Relaxed structures from a DFT study of interstitial H in amorphous In-Ga-Zn oxide (In:Ga:Zn = 5:1:3)

They can include metastable forms and reference structures, such as a clean host or a free molecule. Learned potentials proposed many of the starting structures, and made any amorphous part.

A periodic cell (Ga8HIn40O96Zn24, charge +1), relaxed in r2SCAN:
169
Lattice="12.8931 0 0 0 12.8931 0 0 0 12.8931" pbc="T T T"
In 9.737 8.455 0.048
O 4 3.945 0.13
In 5.678 10.223 0.152
In 6.364 6.805 0.345
O 11.492 1.439 0.394
O 1.494 2.595 0.549
Zn 0.288 4.154 0.616
O 8.829 12.566 0.603
O 4.741 11.995 0.665
O 4.224 6.831 0.783
O 1.972 12.278 0.788
O 6.022 1.898 1.086
O 1.201 5.839 1.064
O 0.107 9.163 1.089
O 6.986 4.797 1.245
Zn 3.039 5.262 1.188
O 8.219 7.261 1.152
Zn 7.969 1.37 1.275
In 3.415 2.24 1.334
O 9.372 2.796 1.328
In 9.157 4.975 1.347
O 7.207 10.164 1.562
O 4.524 9.581 1.847
Zn 0.863 7.581 1.858
O 10.544 6.409 1.993
O 9.936 9.404 2.011
In 8.824 11.299 2.257
In 11.124 1.887 2.442
O 12.239 3.838 2.386
Ga 4.185 7.839 2.411
In 3.631 11.817 2.352
Zn 11.797 9.541 2.541
O 2.737 3.835 2.731
O 3.791 0.975 2.912
O 2.442 7.799 2.954
O 7.403 0.835 3.132
Zn 5.636 1.533 3.123
O 5.365 6.55 3.123
In 9.076 7.621 3.118
O 0.16 1.233 3.215
O 10.027 12.872 3.249
In 6.654 4.951 3.303
In 11.938 5.751 3.355
O 12.474 7.809 3.442
In 6.201 9.839 3.379
O 8.672 5.317 3.506
In 0.942 3.184 3.64
O 2.276 11.202 3.844
O 5.487 3.366 3.93
O 5.201 11.616 3.98
O 11.972 10.731 4.127
Zn 3.782 4.34 4.207
O 8.118 10.822 4.224
Ga 8.72 1.339 4.277
O 10.246 2.426 4.302
O 7.291 8.162 4.295
O 4.58 8.73 4.289
Zn 2.735 9.373 4.286
In 0.506 12.423 4.383
O 0.873 5.322 4.464
Zn 2.059 6.808 4.612
Ga 5.434 7.193 4.984
O 10.055 8.202 4.982
In 9.373 4.174 5.146
In 10.273 11.839 5.11
O 11.169 5.193 5.238
O 3.771 6.081 5.264
In 12.204 8.733 5.314
Zn 6.763 12.156 5.256
O 7.831 2.79 5.39
In 3.682 12.081 5.439
O 6.51 5.562 5.465
O 1.484 8.473 5.501
O 8.511 0.173 5.73
O 1.954 0.268 5.766
O 0.751 2.991 5.77
In 8.29 9.303 5.827
O 11.934 0.012 5.969
O 3.71 3.496 6.052
In 5.935 3.546 6.078
O 5.247 0.316 6.201
Zn 2.4 2.055 6.426
Zn 10.137 6.768 6.377
In 0.122 5.19 6.497
O 3.627 10.304 6.591
In 12.049 2.039 6.667
O 5.705 7.927 6.743
O 6.748 10.647 6.753
O 9.583 10.739 6.774
Ga 3.555 5.189 6.903
O 12.021 7.118 6.919
O 12.572 10.083 6.887
O 9.014 5.239 6.991
Zn 8.237 1.617 7.056
In 7.141 6.397 7.338
In 1.716 9.536 7.261
Ga 5.237 9.648 7.27
O 10.121 2.236 7.412
O 1.948 5.693 7.545
O 8.649 7.96 7.462
Zn 12.72 12.047 7.632
O 6.379 2.359 7.71
O 5.181 5.096 7.781
Ga 5.016 1.061 7.86
O 12.186 4.006 8.038
Zn 10.935 10.123 7.972
Zn 8.105 11.634 7.961
O 3.245 1.519 8.122
O 12.884 1.167 8.441
O 1.475 11.327 8.507
In 10.024 4.051 8.559
O 8.439 0.546 8.738
Zn 11.568 7.24 8.787
O 2.177 8.419 8.919
O 4.977 9.791 9.142
O 11.323 11.752 9.077
In 1.944 0.354 9.226
In 10.53 0.789 9.229
O 5.732 0.406 9.394
O 6.872 6.827 9.372
O 10.81 8.908 9.42
O 8.084 3.961 9.475
In 8.722 8.634 9.496
In 2.042 6.346 9.605
O 8.046 10.58 9.603
O 10.321 5.843 9.721
In 7.057 2.078 9.795
In 0.125 3.227 9.916
In 5.346 5.187 9.857
Zn 5.402 11.525 9.944
O 12.884 6.635 10.033
Zn 5.498 8.147 10.027
O 10.87 2.699 10.149
O 2.043 4.236 10.062
In 2.472 10.08 10.082
O 4.023 6.744 10.321
O 3.323 11.991 10.35
O 5.212 3.223 10.537
In 8.348 5.692 10.703
Zn 11.562 10.651 10.709
O 1.341 1.608 10.825
O 0.383 9.668 10.99
O 9.855 0.392 11.186
In 3.146 2.94 11.226
O 8.598 7.709 11.328
Ga 11.268 5.625 11.371
Ga 0.058 7.92 11.393
In 8.482 11.702 11.358
O 12.431 4.272 11.735
O 6.483 5.418 11.661
O 6.423 11.77 11.652
O 7.681 2.202 11.824
O 1.717 7.205 11.923
O 5.658 8.442 11.982
O 10.053 10.395 12.012
In 9.881 2.484 12.06
Zn 3.596 7.893 12.127
O 3.005 9.818 12.107
O 9.684 4.771 12.173
O 11.427 7.298 12.215
O 12.523 11.968 12.218
Zn 3.328 12.339 12.215
O 3.907 1.319 12.295
Zn 5.767 0.506 12.626
In 6.117 3.533 12.627
H 1.496 6.527 12.673
In 0.587 0.887 12.766
Zn 10.735 12.485 12.814
In 1.078 10.53 12.89

A periodic cell (Ga8HIn40O96Zn24, charge +1), relaxed in HSE06:
169
Lattice="12.8931 0 0 0 12.8931 0 0 0 12.8931" pbc="T T T"
In 9.712 8.457 0.026
In 1.042 10.544 0.018
O 4.006 3.922 0.145
In 5.701 10.216 0.17
In 6.372 6.804 0.306
O 11.492 1.452 0.395
O 1.47 2.596 0.533
Zn 0.288 4.172 0.624
O 8.837 12.549 0.615
O 4.716 11.96 0.654
O 4.251 6.829 0.787
O 1.944 12.292 0.776
O 6.07 1.887 1.047
O 1.221 5.845 1.061
O 8.211 7.274 1.129
O 0.12 9.174 1.122
O 6.978 4.812 1.244
Zn 3.054 5.261 1.186
Zn 7.996 1.362 1.281
In 3.362 2.244 1.325
O 9.382 2.807 1.297
In 9.14 4.971 1.347
O 7.209 10.176 1.574
O 4.555 9.551 1.846
Zn 0.869 7.581 1.875
O 10.52 6.385 2.022
O 9.931 9.396 1.999
In 8.826 11.29 2.268
In 11.132 1.905 2.432
O 12.245 3.854 2.404
Ga 4.197 7.827 2.419
In 3.641 11.84 2.355
Zn 11.786 9.529 2.558
O 2.715 3.821 2.752
O 3.816 0.989 2.863
O 2.454 7.789 2.96
O 7.404 0.851 3.131
Zn 5.65 1.581 3.079
In 9.072 7.627 3.101
O 0.149 1.251 3.234
O 5.322 6.521 3.165
In 6.649 4.975 3.302
O 10.027 12.856 3.252
In 11.914 5.749 3.385
In 6.2 9.832 3.382
O 8.653 5.308 3.507
O 12.472 7.792 3.46
In 0.923 3.199 3.664
O 2.282 11.207 3.817
O 5.508 3.386 3.934
O 5.184 11.604 3.97
O 11.988 10.739 4.136
O 10.203 2.448 4.241
Zn 3.791 4.333 4.209
O 8.089 10.821 4.213
Ga 8.716 1.336 4.272
O 7.314 8.166 4.269
O 4.587 8.726 4.292
Zn 2.735 9.375 4.262
In 0.521 12.434 4.372
O 0.851 5.326 4.494
Zn 2.045 6.812 4.622
Ga 5.391 7.177 5.008
O 10.066 8.199 4.971
In 9.361 4.174 5.14
In 10.306 11.863 5.111
O 11.161 5.166 5.25
O 3.746 6.073 5.286
In 12.215 8.733 5.322
Zn 6.773 12.144 5.253
O 7.837 2.792 5.413
In 3.697 12.058 5.443
O 6.499 5.564 5.484
O 1.491 8.492 5.502
O 8.53 0.174 5.72
O 1.989 0.265 5.719
O 0.756 2.984 5.782
In 8.306 9.304 5.802
O 11.962 0.021 5.963
O 3.729 3.487 6.051
In 5.946 3.556 6.086
O 5.255 0.272 6.222
Zn 2.42 2.04 6.414
Zn 10.138 6.764 6.363
In 0.117 5.184 6.516
O 3.64 10.302 6.598
In 12.092 2.026 6.713
O 5.704 7.923 6.739
O 6.772 10.629 6.738
O 9.602 10.737 6.735
Ga 3.548 5.166 6.912
O 12.018 7.103 6.916
O 12.591 10.07 6.893
Zn 8.26 1.622 7.048
O 9.018 5.241 6.988
In 7.145 6.41 7.332
In 1.738 9.541 7.262
Ga 5.259 9.648 7.267
O 10.16 2.233 7.418
O 8.634 7.974 7.457
O 1.947 5.67 7.566
Zn 12.722 12.044 7.643
O 6.369 2.357 7.705
O 5.164 5.087 7.793
Ga 5.027 1.049 7.861
Zn 8.125 11.628 7.949
Zn 10.942 10.132 7.954
O 3.252 1.488 8.111
O 12.208 3.997 8.063
O 0.019 1.135 8.442
O 1.478 11.329 8.509
In 10.044 4.046 8.553
O 8.444 0.558 8.721
Zn 11.581 7.238 8.792
O 2.182 8.441 8.927
O 5.041 9.793 9.127
O 11.307 11.762 9.072
In 1.952 0.357 9.227
In 10.513 0.787 9.241
O 5.738 0.415 9.404
O 6.857 6.798 9.359
O 10.809 8.907 9.392
O 8.117 3.949 9.458
In 8.736 8.649 9.482
In 2.047 6.354 9.606
O 8.094 10.591 9.597
O 10.333 5.828 9.721
In 7.057 2.09 9.779
In 5.333 5.194 9.856
In 0.13 3.254 9.955
O 0.013 6.657 10.033
Zn 5.488 8.144 10.024
Zn 5.379 11.531 9.954
O 2.043 4.246 10.102
In 2.39 10.093 10.106
O 10.888 2.682 10.157
O 4.015 6.741 10.323
O 3.302 11.976 10.35
O 5.205 3.24 10.543
In 8.343 5.683 10.671
Zn 11.531 10.646 10.704
O 1.342 1.615 10.817
O 0.348 9.668 11.014
O 9.828 0.392 11.187
In 3.157 2.941 11.232
O 8.6 7.698 11.29
Ga 11.235 5.631 11.389
Ga 0.057 7.912 11.408
In 8.476 11.696 11.363
O 6.492 5.409 11.649
O 12.41 4.295 11.745
O 6.426 11.753 11.662
O 7.694 2.243 11.783
O 1.712 7.215 11.943
In 9.867 2.498 12.045
O 5.651 8.451 11.984
O 10.022 10.375 11.998
O 2.945 9.827 12.108
O 9.66 4.787 12.172
O 11.412 7.307 12.214
Zn 3.587 7.915 12.15
O 12.505 11.975 12.224
Zn 3.305 12.328 12.217
O 3.886 1.315 12.302
Zn 5.737 0.488 12.634
In 6.128 3.532 12.623
In 0.573 0.892 12.745
H 1.501 6.538 12.691
Zn 10.724 12.513 12.816

A periodic cell (Ga8In40O96Zn24), relaxed in r2SCAN:
168
Lattice="12.8931 0 0 0 12.8931 0 0 0 12.8931" pbc="T T T"
O 3.863 4.056 0.046
In 1.074 10.543 0.006
In 9.794 8.431 0.069
In 5.676 10.247 0.152
In 6.389 6.842 0.327
O 11.46 1.387 0.399
Zn 2.718 5.599 0.512
O 1.423 2.577 0.577
O 8.804 12.563 0.596
Zn 0.227 4.122 0.682
O 4.258 6.892 0.726
O 4.744 12.016 0.661
O 1.963 12.282 0.795
O 5.997 1.962 1.077
O 0.109 9.176 1.102
O 6.973 4.818 1.23
O 8.244 7.258 1.156
Zn 7.945 1.383 1.256
O 9.36 2.79 1.333
In 3.353 2.362 1.352
In 9.161 4.972 1.36
O 1.01 5.747 1.411
O 7.206 10.159 1.56
Zn 0.875 7.593 1.82
O 4.528 9.595 1.851
O 10.554 6.395 2.027
O 9.95 9.398 2.023
In 8.83 11.287 2.242
In 3.626 11.846 2.347
O 12.165 3.754 2.446
Ga 4.18 7.832 2.37
In 11.085 1.83 2.454
Zn 11.805 9.528 2.574
O 3.792 0.985 2.862
O 2.662 3.674 2.861
O 2.449 7.841 2.937
O 7.378 0.887 3.12
Zn 5.604 1.574 3.103
O 5.402 6.622 3.104
In 9.099 7.601 3.137
O 0.106 1.162 3.237
O 10.001 12.866 3.238
In 6.621 4.973 3.283
In 12.05 5.739 3.297
In 6.196 9.84 3.377
O 8.644 5.311 3.496
O 12.496 7.822 3.462
In 0.885 3.105 3.68
O 5.469 3.395 3.94
O 2.281 11.211 3.85
O 5.207 11.628 3.983
Zn 3.727 4.334 4.215
O 11.962 10.729 4.15
O 8.13 10.839 4.22
Ga 8.671 1.376 4.291
O 10.228 2.407 4.329
O 7.313 8.182 4.297
O 4.588 8.76 4.316
Zn 2.742 9.379 4.277
In 0.496 12.393 4.416
O 0.898 5.309 4.529
Zn 2.062 6.807 4.564
Ga 5.434 7.213 4.979
O 10.069 8.215 4.995
In 9.4 4.196 5.124
In 10.248 11.856 5.101
O 11.184 5.236 5.209
O 3.779 6.09 5.251
In 12.217 8.715 5.334
Zn 6.75 12.162 5.257
O 7.831 2.827 5.408
O 6.52 5.594 5.446
In 3.679 12.089 5.437
O 1.503 8.472 5.504
O 8.481 0.192 5.728
O 1.949 0.271 5.784
O 0.728 2.968 5.807
In 8.303 9.318 5.82
O 11.913 12.889 5.994
O 3.71 3.511 6.09
In 5.934 3.579 6.082
O 5.234 0.328 6.212
Zn 2.399 2.068 6.438
Zn 10.17 6.77 6.387
In 0.129 5.2 6.522
O 3.627 10.329 6.61
In 12.028 2.024 6.688
O 5.714 7.941 6.748
O 6.753 10.66 6.748
O 9.576 10.762 6.776
Ga 3.558 5.22 6.907
O 12.577 10.065 6.906
O 9.032 5.24 6.989
O 12.034 7.119 6.975
Zn 8.227 1.63 7.067
In 7.17 6.418 7.313
In 1.732 9.524 7.268
Ga 5.242 9.663 7.265
O 10.107 2.228 7.438
O 8.675 7.975 7.447
O 1.964 5.717 7.58
O 6.374 2.372 7.718
O 5.219 5.112 7.747
Zn 12.692 12.023 7.654
Ga 5.007 1.08 7.866
Zn 10.914 10.115 7.962
Zn 8.092 11.628 7.978
O 3.231 1.524 8.143
O 12.181 4 8.05
O 12.85 1.139 8.46
O 1.451 11.312 8.53
In 10.023 4.054 8.567
O 8.431 0.539 8.744
Zn 11.646 7.264 8.864
O 2.194 8.422 8.931
O 5.004 9.81 9.132
O 11.313 11.715 9.108
In 1.921 0.347 9.226
In 10.532 0.765 9.244
O 5.716 0.419 9.4
O 6.95 6.856 9.358
O 10.806 8.912 9.424
O 8.07 3.974 9.478
In 8.716 8.602 9.497
O 8.066 10.558 9.611
O 10.347 5.837 9.738
In 2.085 6.346 9.671
In 7.066 2.068 9.807
In 5.423 5.177 9.815
In 0.113 3.231 9.937
O 2.035 4.214 10.033
Zn 5.527 8.155 9.985
Zn 5.366 11.541 9.954
O 0.017 6.59 10.122
In 2.418 10.081 10.11
O 10.858 2.689 10.158
O 4.114 6.736 10.233
O 3.302 11.998 10.359
O 5.225 3.229 10.535
In 8.386 5.686 10.727
Zn 11.575 10.514 10.7
O 1.332 1.602 10.826
O 0.405 9.547 11.066
O 9.829 0.387 11.188
In 3.149 2.928 11.178
O 8.649 7.701 11.35
Ga 11.31 5.624 11.384
In 8.473 11.681 11.365
O 6.499 5.44 11.647
Ga 0.251 7.768 11.592
O 6.415 11.799 11.646
O 7.668 2.224 11.837
O 12.424 4.232 11.773
O 1.922 7.035 11.928
O 5.7 8.487 11.942
O 10.07 10.395 12.042
In 9.877 2.475 12.074
Zn 3.643 7.976 12.068
O 3.02 9.872 12.122
O 9.704 4.767 12.191
O 12.542 11.954 12.167
Zn 3.319 12.376 12.224
O 3.892 1.362 12.324
O 11.49 7.268 12.276
Zn 5.75 0.543 12.637
In 6.062 3.579 12.62
In 0.567 0.875 12.763
Zn 10.736 12.44 12.776

A periodic cell (Ga8In40O96Zn24), relaxed in HSE06:
168
Lattice="12.8931 0 0 0 12.8931 0 0 0 12.8931" pbc="T T T"
In 9.771 8.433 0.047
In 1.024 10.559 0.034
O 3.876 4.035 0.055
In 5.714 10.243 0.172
In 6.396 6.841 0.28
O 11.459 1.409 0.4
Zn 2.745 5.608 0.478
O 1.4 2.581 0.563
O 8.816 12.547 0.606
Zn 0.223 4.14 0.698
O 4.284 6.891 0.724
O 4.718 11.975 0.651
O 1.934 12.293 0.792
O 6.049 1.948 1.034
O 8.233 7.271 1.133
O 0.124 9.175 1.137
O 6.964 4.834 1.226
Zn 7.975 1.375 1.258
In 3.304 2.379 1.347
O 9.369 2.804 1.305
In 9.143 4.97 1.358
O 1.049 5.751 1.376
O 7.217 10.172 1.575
Zn 0.876 7.576 1.848
O 4.57 9.553 1.845
O 9.948 9.391 2.01
O 10.531 6.373 2.054
In 8.837 11.282 2.255
In 3.628 11.878 2.349
In 11.086 1.847 2.448
Ga 4.192 7.814 2.376
O 12.168 3.773 2.47
Zn 11.796 9.512 2.591
O 3.822 1.007 2.805
O 2.639 3.642 2.901
O 2.463 7.83 2.945
O 7.382 0.9 3.117
Zn 5.622 1.62 3.06
O 5.361 6.594 3.148
In 9.093 7.611 3.118
O 10.011 12.853 3.237
O 0.09 1.179 3.255
In 6.617 4.995 3.28
In 12.007 5.736 3.345
In 6.196 9.834 3.379
O 8.627 5.302 3.495
O 12.492 7.802 3.484
In 0.86 3.117 3.71
O 2.289 11.216 3.825
O 5.49 3.414 3.943
O 5.188 11.619 3.969
Zn 3.736 4.319 4.221
O 11.979 10.736 4.157
O 8.105 10.842 4.208
Ga 8.662 1.38 4.29
O 10.183 2.432 4.271
O 7.339 8.191 4.266
O 4.597 8.761 4.324
Zn 2.746 9.379 4.253
In 0.509 12.403 4.403
O 0.868 5.316 4.557
Zn 2.047 6.81 4.578
Ga 5.388 7.196 5.003
O 10.082 8.21 4.984
In 9.38 4.199 5.122
In 10.277 11.883 5.1
O 11.171 5.207 5.233
O 3.754 6.078 5.274
In 12.229 8.717 5.344
Zn 6.76 12.15 5.252
O 7.833 2.829 5.43
In 3.694 12.063 5.441
O 6.512 5.597 5.461
O 1.51 8.493 5.506
O 8.5 0.195 5.718
O 1.984 0.27 5.732
O 0.733 2.961 5.825
In 8.321 9.32 5.791
O 11.938 0.005 5.987
O 3.731 3.5 6.095
In 5.946 3.591 6.092
O 5.241 0.282 6.232
Zn 2.422 2.052 6.424
Zn 10.17 6.767 6.377
In 0.13 5.196 6.549
O 3.64 10.325 6.619
In 12.069 2.01 6.738
O 5.71 7.934 6.744
O 6.777 10.643 6.73
O 9.594 10.761 6.736
Ga 3.556 5.197 6.92
O 12.593 10.05 6.914
O 9.033 5.243 6.989
O 12.033 7.106 6.973
Zn 8.249 1.632 7.061
In 7.176 6.431 7.304
In 1.753 9.528 7.271
Ga 5.265 9.662 7.26
O 10.144 2.229 7.442
O 8.661 7.99 7.436
O 1.967 5.694 7.604
O 6.366 2.366 7.712
Zn 12.688 12.016 7.665
O 5.215 5.099 7.751
Ga 5.018 1.066 7.867
Zn 10.915 10.117 7.946
Zn 8.115 11.618 7.965
O 3.237 1.492 8.133
O 12.205 3.991 8.081
O 12.867 1.098 8.466
O 1.451 11.317 8.531
In 10.043 4.049 8.562
O 8.441 0.548 8.728
Zn 11.652 7.26 8.868
O 2.188 8.449 8.946
O 5.073 9.81 9.114
O 11.291 11.718 9.101
In 1.926 0.35 9.23
In 10.523 0.763 9.258
O 6.949 6.837 9.343
O 5.725 0.423 9.408
O 10.791 8.905 9.398
O 8.102 3.962 9.46
In 8.713 8.608 9.482
O 8.109 10.565 9.605
O 10.357 5.821 9.739
In 2.092 6.357 9.68
In 7.071 2.075 9.792
In 5.419 5.175 9.808
In 0.121 3.264 9.982
Zn 5.504 8.145 9.977
Zn 5.346 11.542 9.964
O 2.039 4.223 10.08
O 0.032 6.607 10.123
In 2.326 10.098 10.134
O 10.877 2.674 10.166
O 4.115 6.718 10.208
O 3.281 11.984 10.357
O 5.224 3.237 10.536
In 8.385 5.677 10.697
Zn 11.528 10.5 10.688
O 1.33 1.609 10.82
O 0.36 9.557 11.089
O 9.805 0.387 11.187
In 3.164 2.923 11.185
O 8.649 7.69 11.318
Ga 11.283 5.635 11.4
In 8.47 11.677 11.364
O 6.51 5.43 11.63
Ga 0.249 7.769 11.593
O 6.421 11.782 11.658
O 7.691 2.266 11.794
O 12.402 4.255 11.785
O 1.936 7.07 11.909
O 5.682 8.501 11.942
O 10.037 10.375 12.029
In 9.868 2.493 12.06
Zn 3.63 8.036 12.12
O 2.944 9.9 12.129
O 9.685 4.787 12.19
O 12.521 11.969 12.188
Zn 3.293 12.353 12.228
O 3.867 1.352 12.334
O 11.483 7.279 12.276
Zn 5.712 0.522 12.645
In 6.082 3.575 12.611
In 0.555 0.883 12.754
Zn 10.722 12.472 12.779

A periodic cell (Ga8HIn40O96Zn24, charge +1), relaxed in r2SCAN:
169
Lattice="12.8931 0 0 0 12.8931 0 0 0 12.8931" pbc="T T T"
H 1.392 6.31 0.04
In 9.761 8.452 0.035
O 4.006 3.934 0.104
In 5.661 10.221 0.145
In 6.381 6.824 0.298
O 11.497 1.458 0.386
O 1.487 2.587 0.579
Zn 0.255 4.104 0.595
O 8.831 12.573 0.595
O 4.739 11.998 0.672
O 4.245 6.834 0.778
O 1.968 12.283 0.792
O 1.231 5.86 0.973
O 6.018 1.902 1.075
O 8.222 7.267 1.14
O 0.103 9.174 1.093
O 6.987 4.811 1.233
Zn 3.116 5.261 1.196
Zn 7.971 1.379 1.258
In 3.42 2.244 1.32
O 9.374 2.808 1.318
In 9.16 4.989 1.327
O 7.199 10.168 1.549
O 4.519 9.574 1.843
Zn 0.866 7.623 1.887
O 10.546 6.421 1.987
O 9.931 9.412 2.001
In 8.815 11.306 2.245
In 11.123 1.897 2.433
O 12.256 3.871 2.374
Ga 4.193 7.834 2.411
In 3.619 11.834 2.353
Zn 11.785 9.558 2.539
O 2.741 3.885 2.711
O 3.785 0.994 2.911
O 2.447 7.765 2.953
O 7.399 0.841 3.115
Zn 5.635 1.547 3.117
O 5.317 6.511 3.147
In 9.069 7.632 3.104
O 0.155 1.253 3.219
O 10.024 12.88 3.24
In 6.661 4.956 3.292
In 11.903 5.761 3.381
O 12.469 7.813 3.435
In 6.194 9.846 3.367
O 8.678 5.323 3.495
In 0.952 3.201 3.635
O 2.268 11.202 3.841
O 5.483 3.377 3.922
O 5.189 11.618 3.973
O 11.969 10.742 4.123
Zn 3.79 4.37 4.204
O 8.105 10.828 4.211
Ga 8.713 1.348 4.261
O 10.236 2.44 4.281
O 7.285 8.165 4.274
O 4.579 8.725 4.281
Zn 2.743 9.377 4.291
In 0.505 12.435 4.38
O 0.86 5.335 4.459
Zn 2.057 6.811 4.634
Ga 5.42 7.185 4.99
O 10.055 8.203 4.967
In 9.362 4.179 5.143
In 10.271 11.854 5.104
Zn 6.758 12.161 5.247
O 11.165 5.186 5.255
O 3.758 6.092 5.295
In 12.198 8.744 5.31
O 7.824 2.793 5.378
In 3.677 12.082 5.44
O 6.514 5.567 5.456
O 1.477 8.484 5.491
O 8.505 0.181 5.714
O 1.953 0.275 5.762
O 0.758 3.001 5.762
In 8.284 9.308 5.81
O 11.935 0.022 5.966
O 3.704 3.506 6.046
In 5.93 3.553 6.075
O 5.244 0.317 6.195
Zn 2.403 2.061 6.424
Zn 10.134 6.777 6.379
In 0.131 5.201 6.51
O 3.621 10.297 6.575
In 12.055 2.05 6.666
O 5.709 7.931 6.736
O 6.743 10.649 6.741
O 9.573 10.748 6.758
Ga 3.545 5.187 6.927
O 12.02 7.128 6.911
O 12.566 10.089 6.884
Zn 8.235 1.619 7.045
O 9.01 5.241 6.985
In 7.146 6.402 7.327
In 1.711 9.533 7.263
Ga 5.234 9.65 7.263
O 10.119 2.236 7.4
O 8.652 7.967 7.441
O 1.943 5.695 7.577
Zn 12.721 12.051 7.629
O 6.381 2.357 7.702
O 5.196 5.085 7.763
Ga 5.02 1.062 7.855
O 12.184 3.999 8.027
Zn 10.92 10.137 7.96
Zn 8.092 11.63 7.957
O 3.248 1.52 8.122
O 0.006 1.179 8.436
In 10.023 4.051 8.548
O 1.471 11.327 8.502
O 8.438 0.542 8.726
Zn 11.571 7.27 8.78
O 2.164 8.416 8.917
O 4.978 9.79 9.13
O 11.324 11.757 9.072
In 1.95 0.348 9.224
In 10.524 0.787 9.222
O 5.738 0.397 9.384
O 6.9 6.842 9.361
O 10.787 8.921 9.405
O 8.083 3.955 9.469
In 8.699 8.623 9.487
O 8.04 10.575 9.596
O 10.31 5.85 9.696
In 2.038 6.345 9.673
In 7.067 2.066 9.789
In 5.376 5.169 9.835
In 0.133 3.212 9.901
Zn 5.394 11.519 9.939
O 2.049 4.212 10.048
O 12.839 6.606 10.035
Zn 5.479 8.136 10.007
O 10.874 2.697 10.136
In 2.453 10.069 10.09
O 4.062 6.72 10.276
O 3.322 11.981 10.344
O 5.228 3.209 10.525
In 8.367 5.689 10.695
Zn 11.549 10.627 10.694
O 1.345 1.597 10.829
O 0.372 9.668 10.991
O 9.844 0.397 11.178
In 3.167 2.923 11.194
Ga 11.305 5.649 11.325
O 8.599 7.709 11.332
Ga 0.119 7.899 11.407
In 8.477 11.696 11.353
O 6.5 5.412 11.643
O 6.417 11.77 11.649
O 12.437 4.269 11.72
O 7.691 2.208 11.821
O 1.761 7.169 11.827
In 9.888 2.499 12.049
O 5.632 8.447 11.963
O 10.051 10.397 12.007
Zn 3.555 7.883 12.124
O 3 9.845 12.12
O 9.71 4.782 12.159
O 11.455 7.304 12.216
O 12.517 11.974 12.219
Zn 3.326 12.32 12.213
O 3.9 1.308 12.287
Zn 5.761 0.503 12.625
In 6.13 3.535 12.617
In 0.592 0.883 12.763
Zn 10.732 12.498 12.801
In 1.067 10.539 12.884
